Relaxed structures: Fm-3m NbC(100) on C2/m Ni3Sn4(001)

8 cells of NbC(100) on 3 of Ni3Sn4(001), with [010] along [1-30]; the film is strained by −4.1% and −4.2% in the plane and +1.2% along its normal. The learned potential PET-MAD placed the film on the substrate, for up to three pairs of terminations. DFT then relaxed up to 6 Å on each side of the interface, with the rest of the substrate held and the rest of the film rigid, and the same atoms of each slab alone.

The interface (48 C, 48 Nb, 27 Ni and 36 Sn atoms), relaxed in r2SCAN+rVV10:
159
Lattice="-6.0609 -6.0676 0 6.0609 -6.0676 0 0 0 40.32" pbc="T T F"
Sn -2.021 -9.985 6.673
Sn 2.02 -9.985 6.673
Sn 0 -3.917 6.673
Ni 0 -11.572 6.761
Ni -2.02 -5.504 6.761
Ni 2.02 -5.504 6.761
Sn -4.042 -7.096 7.133
Sn -0.002 -7.096 7.133
Sn 4.039 -7.096 7.133
Ni -0.001 -9.399 8.182
Ni -2.022 -3.331 8.182
Ni 2.019 -3.331 8.182
Sn 0 -11.771 9.208
Sn -2.02 -5.703 9.208
Sn 2.021 -5.703 9.208
Sn -2.021 -8.942 9.731
Sn 2.019 -8.942 9.731
Sn -0.001 -2.874 9.731
Ni -4.04 -7.268 9.898
Ni 0 -7.268 9.898
Ni 4.041 -7.268 9.898
Ni -2.02 -6.859 11.531
Ni 2.02 -6.859 11.531
Ni 0 -0.791 11.531
Sn -4.041 -5.152 11.646
Sn 0 -5.152 11.646
Sn 4.041 -5.152 11.646
Sn 0 -8.427 12.278
Sn -2.02 -2.36 12.278
Sn 2.02 -2.36 12.278
Ni 0 -10.773 13.219
Ni -2.02 -4.705 13.219
Ni 2.02 -4.705 13.219
Sn -2.02 -7.05 14.161
Sn 2.02 -7.05 14.161
Sn 0 -0.982 14.161
Sn -4.041 -4.257 14.792
Sn 0 -4.258 14.792
Sn 4.041 -4.257 14.792
Ni 0 -8.619 14.908
Ni -2.02 -2.551 14.908
Ni 2.02 -2.551 14.908
Ni -2.02 -8.267 16.576
Ni 2.048 -8.232 16.562
Sn -4.082 -6.523 16.597
Sn 0.042 -6.523 16.597
Ni -0.028 -2.165 16.562
Sn 4.04 -6.505 16.654
Sn -2.02 -3.725 17.349
Sn 0.023 -9.729 17.36
Sn 1.997 -3.661 17.36
Ni -2.02 -6.138 18.046
Ni -0.025 -12.091 18.212
Ni 2.045 -6.023 18.213
Sn 2.101 -8.318 19.226
Sn -0.082 -2.25 19.226
Sn -2.021 -8.349 19.368
Sn -3.974 -5.674 19.535
Sn -0.067 -5.673 19.535
Sn 4.04 -5.376 19.672
Ni 0.187 -9.936 20.043
Ni 1.833 -3.868 20.042
Ni -2.021 -3.883 20.169
C 0.966 -9.878 22.021
C 1.049 -3.81 22.022
C -2.023 -3.808 22.11
C 4.038 -6.866 22.151
C -5.062 -6.84 22.196
C -2.023 -6.814 22.228
C 1.016 -6.84 22.195
Nb -0.529 -11.39 22.323
C -2.023 -9.862 22.326
Nb 2.503 -8.351 22.258
Nb -3.519 -8.345 22.252
Nb -0.527 -8.345 22.253
Nb -3.558 -5.32 22.321
Nb -0.488 -5.32 22.321
Nb 2.545 -5.323 22.322
Nb -0.488 -2.284 22.258
C -0.51 -11.392 24.489
Nb -2.023 -9.866 24.52
Nb 1.008 -9.87 24.533
C -3.539 -8.353 24.469
C -0.507 -8.353 24.469
C 2.522 -8.361 24.472
Nb 4.038 -6.863 24.478
Nb -5.053 -6.842 24.531
Nb -2.023 -6.83 24.513
Nb 1.007 -6.842 24.531
C -3.541 -5.32 24.498
C -0.505 -5.32 24.498
C 2.526 -5.324 24.489
Nb -2.023 -3.812 24.505
Nb 1.007 -3.803 24.532
C -0.507 -2.293 24.472
Nb 2.522 -8.359 26.73
Nb -3.539 -5.324 26.733
Nb -0.507 -5.324 26.733
Nb -0.507 -2.291 26.73
Nb -0.508 -11.39 26.752
C -2.023 -9.874 26.826
C 1.007 -9.873 26.799
Nb -3.538 -8.357 26.76
Nb -0.507 -8.357 26.76
C -5.055 -6.841 26.817
C -2.023 -6.841 26.822
C 1.009 -6.841 26.817
C 4.038 -6.84 26.806
Nb 2.524 -5.322 26.752
C -2.023 -3.804 26.797
C 1.008 -3.806 26.799
C -0.507 -11.39 29.089
Nb -2.023 -9.873 29.089
Nb 1.008 -9.873 29.089
C -3.538 -8.357 29.089
C -0.507 -8.357 29.089
C 2.523 -8.357 29.089
Nb -5.053 -6.84 29.089
Nb -2.023 -6.84 29.089
Nb 1.008 -6.84 29.089
Nb 4.038 -6.84 29.089
C -3.538 -5.323 29.089
C -0.507 -5.323 29.089
C 2.523 -5.323 29.089
Nb -2.023 -3.806 29.089
Nb 1.008 -3.806 29.089
C -0.507 -2.289 29.089
Nb -0.51 -11.391 31.308
Nb -3.54 -8.357 31.308
Nb -0.51 -8.357 31.308
Nb 2.521 -8.357 31.308
Nb -3.54 -5.323 31.308
Nb -0.51 -5.323 31.308
Nb 2.521 -5.323 31.308
Nb -0.51 -2.289 31.308
C -2.025 -9.874 31.375
C 1.006 -9.874 31.375
C -5.055 -6.84 31.375
C -2.025 -6.84 31.375
C 1.006 -6.84 31.375
C 4.036 -6.84 31.375
C -2.025 -3.807 31.375
C 1.006 -3.807 31.375
Nb -2.021 -9.873 33.482
Nb 1.009 -9.873 33.482
Nb -5.052 -6.839 33.482
Nb -2.021 -6.839 33.482
Nb 1.009 -6.839 33.482
Nb 4.04 -6.839 33.482
Nb -2.021 -3.805 33.482
Nb 1.009 -3.805 33.482
C -0.506 -11.389 33.743
C -3.537 -8.356 33.743
C -0.506 -8.356 33.743
C 2.524 -8.356 33.743
C -3.537 -5.322 33.743
C -0.506 -5.322 33.743
C 2.524 -5.322 33.743
C -0.506 -2.288 33.743

The strained slab of Fm-3m NbC(100) alone (48 C and 48 Nb atoms), relaxed in r2SCAN+rVV10:
96
Lattice="-6.0609 -6.0676 0 6.0609 -6.0676 0 0 0 25.6" pbc="T T F"
C -2.022 -9.844 6.995
C 1.009 -9.844 6.994
C -5.052 -6.81 6.994
C -2.022 -6.81 6.994
C 1.009 -6.81 6.994
C 4.039 -6.81 6.994
C -2.022 -3.777 6.994
C 1.009 -3.777 6.994
Nb -0.506 -11.361 7.228
Nb -3.537 -8.327 7.228
Nb -0.506 -8.327 7.228
Nb 2.524 -8.327 7.228
Nb -3.537 -5.293 7.228
Nb -0.506 -5.293 7.228
Nb 2.524 -5.294 7.228
Nb -0.506 -2.26 7.228
C -0.506 -11.361 9.333
C -3.537 -8.327 9.333
C -0.506 -8.327 9.333
C 2.524 -8.327 9.333
C -3.537 -5.293 9.333
C -0.506 -5.293 9.333
C 2.524 -5.294 9.333
C -0.506 -2.26 9.333
Nb -2.022 -9.844 9.412
Nb 1.009 -9.844 9.412
Nb -5.052 -6.81 9.412
Nb -2.022 -6.81 9.412
Nb 1.009 -6.81 9.412
Nb 4.039 -6.811 9.412
Nb -2.022 -3.777 9.412
Nb 1.009 -3.777 9.412
Nb -0.507 -11.361 11.593
Nb -3.537 -8.327 11.593
Nb -0.507 -8.327 11.594
Nb 2.524 -8.327 11.593
Nb -3.537 -5.294 11.593
Nb -0.506 -5.294 11.594
Nb 2.524 -5.294 11.593
Nb -0.507 -2.26 11.594
C -2.022 -9.844 11.675
C 1.009 -9.844 11.675
C -5.052 -6.811 11.675
C -2.022 -6.81 11.675
C 1.009 -6.811 11.675
C 4.039 -6.811 11.675
C -2.022 -3.777 11.675
C 1.009 -3.777 11.675
C -0.506 -11.361 13.944
Nb -2.022 -9.844 13.944
Nb 1.009 -9.844 13.944
C -3.537 -8.327 13.944
C -0.506 -8.327 13.944
C 2.524 -8.327 13.944
Nb -5.052 -6.811 13.944
Nb -2.022 -6.81 13.944
Nb 1.009 -6.811 13.944
Nb 4.039 -6.811 13.944
C -3.537 -5.294 13.944
C -0.506 -5.294 13.944
C 2.524 -5.294 13.944
Nb -2.022 -3.777 13.944
Nb 1.009 -3.777 13.944
C -0.506 -2.26 13.944
Nb -0.509 -11.361 16.162
C -2.024 -9.845 16.23
C 1.007 -9.845 16.23
Nb -3.539 -8.328 16.162
Nb -0.509 -8.328 16.162
Nb 2.522 -8.328 16.162
C -5.054 -6.811 16.23
C -2.024 -6.811 16.23
C 1.007 -6.811 16.23
C 4.037 -6.811 16.23
Nb -3.539 -5.294 16.162
Nb -0.509 -5.294 16.162
Nb 2.522 -5.294 16.162
C -2.024 -3.777 16.23
C 1.007 -3.777 16.23
Nb -0.509 -2.26 16.162
Nb -2.02 -9.843 18.337
Nb 1.01 -9.843 18.337
Nb -5.051 -6.81 18.337
Nb -2.02 -6.81 18.337
Nb 1.01 -6.81 18.337
Nb 4.041 -6.81 18.337
Nb -2.02 -3.776 18.337
Nb 1.01 -3.776 18.337
C -0.505 -11.36 18.598
C -3.536 -8.326 18.598
C -0.505 -8.326 18.598
C 2.525 -8.326 18.598
C -3.536 -5.293 18.598
C -0.505 -5.293 18.598
C 2.525 -5.293 18.598
C -0.505 -2.259 18.598
